Relaxed structures: amorphous Sb19Ge12Se64S5

A learned potential made each cell by melting and quenching, and DFT then relaxed it at 0 K.

A cell of the glass, with its volume free (Ge12S5Sb18Se62), relaxed in r2SCAN+rVV10:
97
Lattice="14.322 0 0 0 14.322 0 0 0 14.322" pbc="T T T"
Se 6.56 5.201 0.042
Sb 6.817 11.041 0.027
Sb 10.588 1.78 0.108
S 4.093 1.146 0.322
Sb 10.145 5.533 0.414
Ge 10.681 12.609 0.455
Se 2.61 4.693 0.793
Ge 11.241 8.837 0.863
S 13.469 8.965 0.948
Sb 2.719 13.454 1.067
Se 6.43 8.705 1.224
Sb 3.189 9.772 1.342
Se 9.965 10.672 1.644
Se 1.21 11.34 1.581
Sb 4.868 3.824 1.703
Se 10.291 0.007 2.005
Se 10.744 3.595 2.004
Se 0.932 0.744 2.233
S 10.513 7.197 2.189
Se 6.988 12.135 2.397
Se 13.674 5.484 2.63
Ge 14.13 7.781 2.739
Se 2.169 7.845 2.843
Se 7.163 2.113 3.242
Ge 6.743 9.925 3.226
Se 5.58 5.824 3.252
Se 4.096 13.483 3.421
Se 12.849 13.369 4.034
Ge 2.426 0.689 4.069
Sb 7.665 4.523 4.174
Se 3.364 2.879 4.458
Se 8.445 8.841 4.496
Se 4.724 9.89 4.509
Se 13.754 2.713 4.645
Se 13.222 8.537 4.82
S 9.451 12.393 4.779
Sb 13.747 5.313 5.2
Se 0.356 12.469 5.211
Se 10.058 1.37 5.323
Sb 5.579 1.752 5.289
Se 11.187 5.014 5.922
Sb 1.239 9.254 5.947
Ge 11.859 2.741 6.002
Ge 9.173 10.571 5.959
Sb 11.256 13.467 6.095
Se 1.457 14.307 6.151
Se 6.617 3.811 6.457
Se 2.403 7.023 6.605
Ge 5.466 9.744 6.717
Se 6.373 13.307 6.653
Se 6.182 7.619 7.44
Se 10.768 9.957 7.463
Se 7.26 11.22 7.45
Se 3.584 10.691 7.796
Se 1.735 3.182 8.075
Se 14.051 9.485 8.143
Se 12.315 1.967 8.203
Sb 9.422 7.345 8.386
Sb 9.742 2.155 8.646
Ge 7.057 14.052 8.891
Se 0.26 4.802 8.97
Se 9.42 13.897 8.985
Se 13.835 13.153 9.132
Se 7.991 5.2 9.211
Sb 1.776 6.972 9.163
Se 3.031 14.169 9.377
Se 6.269 1.874 9.464
Se 0.725 11.161 9.462
Ge 5.221 7.733 9.642
Se 11.51 6.377 9.883
Se 3.834 9.706 9.927
Se 4.012 5.77 9.959
Se 8.481 9.165 10.036
Sb 1.375 1.694 10.169
Se 6.133 12.543 10.412
Se 12.316 13.378 10.914
Se 10.32 2.622 11.15
Sb 4.773 0.437 11.172
Sb 9.375 4.994 11.338
Se 6.907 8.013 11.346
Se 3.155 3.023 11.561
Se 14.235 8.362 11.765
Ge 12.175 7.256 12.061
Se 6.843 3.776 12.507
Se 9.669 13.372 12.694
Se 1.521 13.571 12.789
Se 10.459 8.655 12.935
Ge 13.517 13.831 12.983
Se 1.377 7.001 13.162
Se 3.09 8.535 13.281
Se 7.472 14.234 13.257
Se 12.477 5.374 13.445
Se 4.42 11.844 13.756
Se 13.155 1.652 13.911
Sb 2.126 2.416 13.922
Se 7.448 2.047 14.16
S 12.796 12.159 14.308

A cell of the glass, with its volume free (Ge12S5Sb20Se66), relaxed in r2SCAN+rVV10:
103
Lattice="14.548 0 0 0 14.548 0 0 0 14.548" pbc="T T T"
Sb 2.177 0.005 0.003
S 3.085 11.211 0.078
Se 6.527 1.39 0.182
Se 7.683 7.367 0.398
Se 5.285 13.877 0.366
Se 14.407 1.269 0.499
Se 9.75 3.802 0.462
Se 1.382 4.782 0.533
Sb 8.344 9.934 0.61
Se 11.983 3.321 0.825
Se 0.51 8.612 0.939
Se 5.247 3.19 0.983
Se 10.532 12.468 1.119
Se 9.929 0.207 1.302
Ge 0.955 2.902 1.883
Sb 14.235 10.892 1.909
Sb 13.648 5.797 2.338
Se 4.916 13.611 2.673
Se 2.877 1.777 2.811
Se 4.149 8.279 2.831
Sb 6.886 4.159 2.859
Ge 1.782 8.533 2.975
Se 8.725 9.676 3.208
Se 11.224 6.379 3.287
Se 12.158 10.025 3.277
Se 6.557 10.541 3.276
Ge 11.421 12.264 3.319
Se 6.985 12.926 3.403
Se 14.033 3.529 3.632
Se 13.153 13.868 3.603
Se 7.177 1.745 3.798
Se 1.442 10.744 3.783
S 1.546 0.446 4.013
Se 4.622 4.59 4.084
Se 0.916 6.679 4.102
S 10.934 2.177 4.449
Ge 4.634 6.869 4.688
Se 9.994 13.038 5.061
Ge 11.681 0.206 5.263
Ge 8.87 2.332 5.331
Se 8.467 4.671 5.554
Sb 11.031 5.367 5.639
Se 6.67 7.663 5.608
Se 3.974 10.914 5.985
Se 4.575 0.256 6.137
Ge 2.271 0.841 6.112
Se 3.259 6.93 6.641
Se 10.221 7.708 6.579
Se 7.522 11.457 6.603
Se 13.42 10.176 6.714
Se 1.957 3.119 6.794
Se 13.927 6.477 6.908
Se 8.491 0.781 7.068
Ge 3.651 12.889 7.248
Se 12.566 0.384 7.408
Ge 12.356 8.162 7.429
Se 1.368 13.584 7.375
Sb 14.023 3.291 7.813
Se 5.931 4.228 7.864
Sb 5.628 10.283 7.901
Sb 9.624 10.783 7.921
Sb 5.538 6.927 7.954
Se 0.681 9.734 8.145
Se 10.13 3.855 8.573
Sb 10.263 1.245 8.962
Se 0.089 5.495 9.094
Se 4.666 12.275 9.31
S 9.493 12.761 9.397
Sb 3.685 3.809 9.499
Se 7.83 7.357 9.503
Se 3.806 1.261 9.556
S 11.973 8.478 9.644
Se 8.112 9.64 9.817
Se 0.17 1.993 10.04
Sb 7.71 4.028 9.963
Se 3.99 7.069 10.12
Ge 13.886 9.53 10.116
Se 7.85 1.529 10.479
Sb 11.634 5.405 10.759
Se 13.416 11.71 10.846
Se 1.09 3.817 11.12
Se 2.242 10.055 11.263
Sb 10.311 12.057 11.644
Se 11.858 2.958 11.691
Se 5.309 3.856 11.673
Se 0.588 8.243 11.715
Sb 4.958 1.233 11.895
Se 9.407 6.167 11.984
Sb 5.743 7.266 12.113
Se 1.49 13.81 12.151
Se 5.874 9.907 12.264
Se 11.645 14.202 12.319
Se 8.163 13.243 12.75
Se 13.09 6.413 12.862
Sb 0.705 11.509 12.886
Se 9.005 2.622 13.026
Ge 3.746 9.693 13.265
Se 2.999 2.136 13.392
Sb 13.768 3.899 13.365
Ge 9.694 0.318 13.497
Se 3.633 7.387 13.719
Se 10.646 9.458 13.942
Sb 10.218 6.912 14.365

A cell of the glass, with its volume free (Ge12S5Sb18Se62), relaxed in r2SCAN+rVV10:
97
Lattice="14.2839 0 0 0 14.2839 0 0 0 14.2839" pbc="T T T"
Se 5.913 0.391 0.084
Se 9.718 2.485 0.224
Se 13.384 3.309 0.207
Se 4.648 9.958 0.196
Sb 7.258 7.715 0.288
Se 2.959 4.333 0.393
Se 1.234 7.927 0.434
Ge 1.312 2.648 0.724
Se 9.463 6.32 0.716
Se 8.374 9.883 1.207
Ge 6.438 2.311 1.347
Se 13.434 5.338 1.384
Se 12.361 10.787 1.408
Sb 3.82 7.812 1.718
S 13.379 13.963 1.961
Se 8.597 2.26 2.289
Se 9.521 12.98 2.502
Sb 11.424 8.606 2.624
Sb 1.705 10.851 2.573
Se 2.852 13.235 2.582
Se 4.714 2.544 2.962
Se 1.361 2.46 3.107
Se 6.395 6.21 3.401
Se 13.835 7.952 3.437
Sb 11.967 12.403 3.367
Ge 13.69 1.193 3.542
S 4.838 12.835 3.492
Se 2.327 6.097 3.558
Se 3.603 9.508 3.653
Se 11.846 2.629 3.759
Sb 13.464 4.657 3.981
Ge 8.583 13.116 4.642
Sb 4.262 5.053 4.72
Se 11.399 6.169 4.663
Se 7.342 11.086 4.809
Sb 4.869 0.595 4.855
Se 0.555 11.405 4.888
Se 7.456 0.936 4.989
Se 9.54 4.7 4.989
Se 10.957 9.748 4.953
Se 7.158 7.499 5.146
Se 14.241 0.132 5.575
Sb 13.472 9.378 5.72
Se 2.544 3.369 6.205
Se 10.227 13.183 6.32
Se 8.289 5.854 6.512
Se 1.115 7.713 6.524
Se 4.714 6.308 7.005
Se 4.407 10.032 7.054
Ge 6.562 11.006 7.056
S 13.482 3.891 7.26
Sb 0.728 1.759 7.59
Se 2.811 14.166 7.768
Se 12.675 10.54 8.018
Se 6.25 13.119 8.008
Sb 8.617 14.263 8.072
Se 9.928 3.002 8.403
Sb 3.355 4.543 8.378
Sb 0.472 12.204 8.379
Se 11.298 6.625 8.513
Se 7.704 9.492 8.474
Se 1.545 8.473 8.647
Ge 11.904 4.317 8.698
Se 13.165 0.046 8.812
Se 5.266 2.837 8.949
Sb 5.274 8.678 9.11
Ge 3.614 1.206 9.539
Se 9.97 12.729 9.706
Se 0.663 6.808 10.072
Se 1.722 2.459 10.236
Ge 12.609 7.349 10.33
Se 4.142 10.513 10.643
Ge 9.454 2.727 10.725
Se 12.803 3.927 10.899
Se 1.061 12.173 10.922
Se 12.167 9.579 10.951
S 7.828 1.235 11.103
S 4.415 14.169 11.149
Sb 14.007 0.09 11.398
Se 8.807 4.861 11.445
Ge 8.888 13.58 11.614
Se 11.52 2.069 11.789
Se 7.688 8.381 12.081
Se 3.97 6.836 12.202
Se 12.119 6.351 12.414
Se 7.202 12.157 12.398
Se 12.358 12.592 12.396
Ge 3.62 9.211 12.52
Sb 4.233 1.661 12.835
Sb 1.678 5.869 13.03
Se 1.275 9.553 13.006
Sb 9.078 10.376 13.005
Se 11.733 8.661 13.166
Se 10.615 13.897 13.299
Ge 8.633 4.473 13.808
Se 1.978 0.668 13.875
Se 6.292 4.285 14.267

A cell of the glass, with its volume free (Ge12S5Sb20Se66), relaxed in r2SCAN+rVV10:
103
Lattice="14.6395 0 0 0 14.6395 0 0 0 14.6395" pbc="T T T"
Se 6.927 14.435 0.111
Se 2.711 13.81 0.263
Se 2.23 10.03 0.47
Se 10.724 6.808 0.644
Se 9.57 12.188 0.597
Se 14.001 4.443 0.981
Ge 11.61 4.675 0.991
Sb 3.843 6.947 1.255
Sb 11.76 10.993 1.35
Ge 0.688 8.69 1.733
Se 11.555 0.381 2.061
S 7.604 8.732 2.111
Sb 7.154 4.905 2.261
Se 4.536 4.731 2.399
Se 5.16 11.77 2.351
Se 12.981 13.194 2.35
Se 7.564 2.364 2.749
Se 10.556 3.698 2.84
Se 1.73 6.888 2.805
Sb 5.483 9.372 3.217
Se 4.767 0.487 3.291
Se 10.586 9.693 3.281
Se 14.387 10.174 3.358
Se 13.062 6.503 3.528
Se 1.439 2.513 3.552
Se 8.47 13.403 3.699
Ge 12.601 8.701 4.059
Sb 10.184 5.943 4.199
Se 1.605 13.358 4.417
Se 6.039 2.116 4.482
Ge 2.771 0.805 4.565
Se 7.514 5.546 4.698
Sb 6.136 12.682 4.702
Se 10.942 1.021 5.137
Se 14.507 2.479 5.281
Se 6.826 10.203 5.288
Se 2.836 5.141 5.496
Se 12.117 12.261 5.464
Se 3.128 12.079 5.709
Sb 9.822 13.454 5.929
Se 10.995 4.94 6.429
Se 12.344 8.443 6.43
Se 3.407 1.455 6.729
Sb 1.577 3.362 7.107
Se 5.46 7.428 7.093
Se 6.456 13.972 7.139
Ge 12.374 10.676 7.199
Se 12.004 1.612 7.256
Ge 3.352 6.455 7.355
Sb 9.54 2.987 7.616
Se 6.628 3.603 7.919
Sb 5.064 10.026 7.891
Se 14.587 11.06 7.916
Se 2.887 12.822 7.874
Sb 0.001 13.682 7.924
S 1.832 7.97 7.996
Se 14.027 5.107 8.234
Se 7.572 10.311 8.427
Se 11.984 14.32 8.702
Sb 8.077 12.985 8.929
S 0.912 1.924 9.023
Se 3.119 4.83 9.197
Sb 10.711 6.564 9.211
Se 11.063 10.351 9.194
Sb 6.261 5.611 9.734
Se 8.79 1.029 9.822
Sb 1.107 6.475 9.816
Se 4.848 0.86 9.93
Ge 6.788 2.248 9.916
Sb 13.55 3.107 9.908
Se 10.29 4.071 9.871
Se 8.311 7.282 10.018
Se 4.307 10.035 10.399
Se 0.687 13.749 10.446
Se 11.775 12.071 10.596
Se 0.559 9.737 11.231
Ge 14.133 11.866 11.209
Sb 6.769 10.327 11.336
Se 7.014 12.904 11.284
Se 11.829 7.162 11.509
Se 6.699 3.874 11.638
Se 14.567 4.39 11.935
Se 5.563 7.443 11.927
Ge 4.365 0.748 12.259
Se 3.146 7.526 12.34
S 2.636 2.143 12.39
Se 3.548 13.202 12.802
Sb 9.708 6.533 12.864
Se 9.273 9.086 13.368
Ge 0.364 9.998 13.601
Se 14.047 12.186 13.581
S 14.145 1.051 13.677
Ge 13.507 3.171 13.689
Se 11.143 3.313 13.655
Se 2.819 5.745 13.776
Se 6.449 6.597 13.93
Se 5.789 10.555 13.884
Se 8.799 1.146 14.133
Se 5.584 1.591 14.134
Sb 10.855 14.231 14.309
Sb 1.762 1.581 14.583
Se 13.812 8.21 14.583
Ge 7.237 8.871 14.567

A cell of the glass, with its volume free (Ge12S5Sb18Se62), relaxed in r2SCAN+rVV10:
97
Lattice="14.4056 0 0 0 14.4056 0 0 0 14.4056" pbc="T T T"
Se 8.897 5.301 0.068
Se 7.855 3.226 0.342
Se 7.673 11.518 0.412
Se 1.486 6.167 0.516
Se 0.64 13.281 1
Se 6.336 8.423 1.422
Ge 0.14 4.536 1.617
S 12.352 4.949 1.64
Se 1.092 11.09 1.649
Ge 5.751 0.348 2.095
Se 10.027 7.968 2.114
Sb 7.916 6.448 2.157
Se 2.101 7.814 2.176
Se 12.941 13.813 2.166
Se 10.662 11.674 2.49
Ge 8.404 12.379 2.498
Se 4.228 12.985 2.576
Se 8.042 0.3 2.761
Sb 2.557 0.614 2.995
Se 12.672 1.545 3.023
Ge 11.709 6.614 3.083
Se 4.741 2.149 3.21
Se 1.386 3.77 3.507
Se 13.166 8.449 3.461
Se 4.577 5.71 3.707
Sb 5.117 8.255 3.691
Se 0.712 7.278 3.985
Se 7.053 11.268 4.137
Se 8.246 4.107 4.371
Ge 11.236 11.878 4.799
Se 13.554 12.132 4.934
Ge 6.448 5.442 5.143
Se 11.176 5.448 5.135
Se 7.114 7.725 5.327
Se 12.943 1.678 5.387
Se 1.933 14.33 5.415
Ge 0.033 3.528 5.477
Se 2.178 10.481 5.525
Se 10.223 9.922 5.692
Se 9.999 13.683 5.687
Sb 3.824 12.632 5.921
Se 13.313 5.54 6.151
Sb 8.124 12.047 6.402
Se 6.517 14.254 6.644
Sb 8.02 2.929 6.83
Se 1.91 3.336 6.947
Se 5.879 4.368 7.148
Sb 3.462 8.762 7.06
Se 13.507 8.964 7.234
Sb 14.38 11.421 7.349
S 5.362 10.343 7.446
Ge 11.37 9.868 7.796
Se 9.798 4.504 7.926
Se 1.178 1.547 8.323
S 3.265 13.122 8.34
Se 12.006 11.928 8.711
Se 10.62 0.981 8.83
Se 6.678 0.047 9.046
Se 9.925 8.54 9.005
Ge 4.064 11.22 9.095
Se 5.985 7.684 9.249
Sb 11.733 6.5 9.307
Se 2.386 9.565 9.291
Se 7.025 2.304 9.561
Se 1.823 5.96 9.576
Sb 9.22 13.5 9.76
Se 3.61 4.52 9.969
Se 12.744 3.863 10.12
Se 13.919 7.919 10.112
Sb 10.042 3.156 10.165
Sb 1.297 2.349 10.812
Ge 5.231 6.047 10.814
Se 5.287 11.344 11.113
Se 13.953 0.495 11.242
Ge 5.772 9.006 11.247
Se 3.378 0.805 11.479
S 7.065 5.015 11.48
Se 9.07 10.492 11.489
Se 10.51 6.303 11.59
Se 0.707 6.575 11.659
Sb 12.417 10.385 11.929
Se 0.39 11.461 12.112
Se 8.43 14.33 12.082
Se 4.328 7.538 12.448
Se 7.77 8.849 12.532
Sb 12.457 4.808 12.552
Sb 6.249 2.968 12.691
Ge 9.18 12.287 13.12
Se 11.047 2.653 13.284
Se 11.529 12.507 13.394
Sb 13.086 1.121 13.607
Se 4.096 3.92 13.814
Sb 0.927 9.605 13.825
Se 12.883 8.779 13.947
Sb 3.376 1.436 13.995
Se 0.503 3.112 14.107
S 5.697 0.463 14.243

A cell of the glass, with its volume free (Ge12S5Sb20Se66), relaxed in r2SCAN+rVV10:
103
Lattice="14.5993 0 0 0 14.5993 0 0 0 14.5993" pbc="T T T"
S 13.949 3.969 0.086
Sb 11.339 4.121 0.402
Ge 7.497 8.084 0.507
Se 4.479 5.74 0.628
Se 5.734 9.618 0.652
Se 13.201 0.337 0.83
Se 8.807 3.647 0.795
Se 9.585 9.189 0.958
Ge 0.133 2.126 1.058
Sb 4.535 2.736 1.102
Se 13.648 9.45 1.214
Se 7.12 0.261 1.585
Se 8.549 11.213 1.616
Se 10.623 12.419 1.72
Se 4.833 0.071 1.794
Sb 13.185 6.947 1.89
Se 2.769 10.591 1.924
Se 2.427 3.959 2.197
Se 7.722 6.813 2.495
Ge 5.604 5.72 2.652
Se 11.861 4.055 2.887
S 1.018 2.432 3.072
Se 6.036 3.462 3.245
Sb 0.578 9.969 3.241
Sb 9.197 3.853 3.317
Se 9.557 1.248 3.414
Se 0.446 13.276 3.588
Se 11.448 7.545 3.777
Se 0.838 7.382 3.934
Se 6.389 9.668 3.977
Se 4.194 6.859 4.224
Sb 12.55 13.291 4.271
Sb 5.276 12.05 4.524
Se 9.13 12.678 4.812
Se 3.083 10.693 5.113
Sb 13.402 7.936 5.476
Se 3.269 14.558 5.473
Ge 10.335 1.208 5.636
Se 12.669 0.841 5.745
Se 6.385 1.286 5.679
Se 7.627 9.123 5.791
Sb 10.222 10.457 5.751
S 12.559 11.564 6.013
Sb 1.56 12.683 5.976
Ge 4.643 5.964 6.367
Se 9.801 3.285 6.644
Se 6.928 5.267 6.566
S 13.616 5.775 6.625
Se 9.095 14.032 6.72
Se 3.608 3.887 6.94
Se 6.157 12.03 6.926
Ge 5.901 3.149 6.964
Se 10.275 7.227 7.073
Sb 4.855 14.206 7.53
Se 4.008 7.717 7.828
Se 0.824 0.927 8.31
Se 9.799 10.814 8.319
Sb 12.308 6.447 8.602
Se 3.142 12.32 8.622
Se 13.603 8.72 8.766
Ge 9.443 8.497 8.879
Se 6.596 2.264 9.077
Sb 10.178 2.445 9.072
S 12.554 3.157 9.064
Se 13.621 12.41 9.059
Sb 2.249 6.476 9.339
Se 7.168 8.092 9.326
Se 11.919 14.089 9.361
Ge 13.515 1.258 9.682
Ge 1.895 13.926 9.772
Se 9.477 4.628 10.244
Sb 6.871 4.372 10.538
Sb 12.13 10.008 10.488
Se 2.084 8.699 10.768
Se 10.549 7.93 10.894
Se 6.552 13.649 10.884
Se 3.254 0.815 11.002
Se 0.345 12.555 10.997
Se 3.587 5.195 11.163
Se 14.188 5.705 11.331
Ge 7.239 8.984 11.535
Se 5.162 10.187 11.493
Sb 8.16 0.886 11.863
Se 14.423 1.434 11.868
Ge 0.36 7.811 12.163
Se 8.74 10.673 12.216
Se 11.405 13.359 12.523
Se 6.651 2.832 12.651
Se 13.468 9.538 12.669
Se 3.897 13.925 12.715
Sb 1.54 4.723 12.815
Se 10.947 2.537 12.863
Se 7.314 7.037 12.949
Sb 6.652 12.09 12.994
Ge 12.529 0.812 13.183
Sb 4.052 8.575 13.42
Se 1.942 13.817 14.061
Se 8.349 14.181 14.135
Se 1.364 6.991 14.17
Se 2.419 10.521 14.177
Se 2.044 1.591 14.282
Se 11.412 6.62 14.422
Se 11.84 11.952 14.387
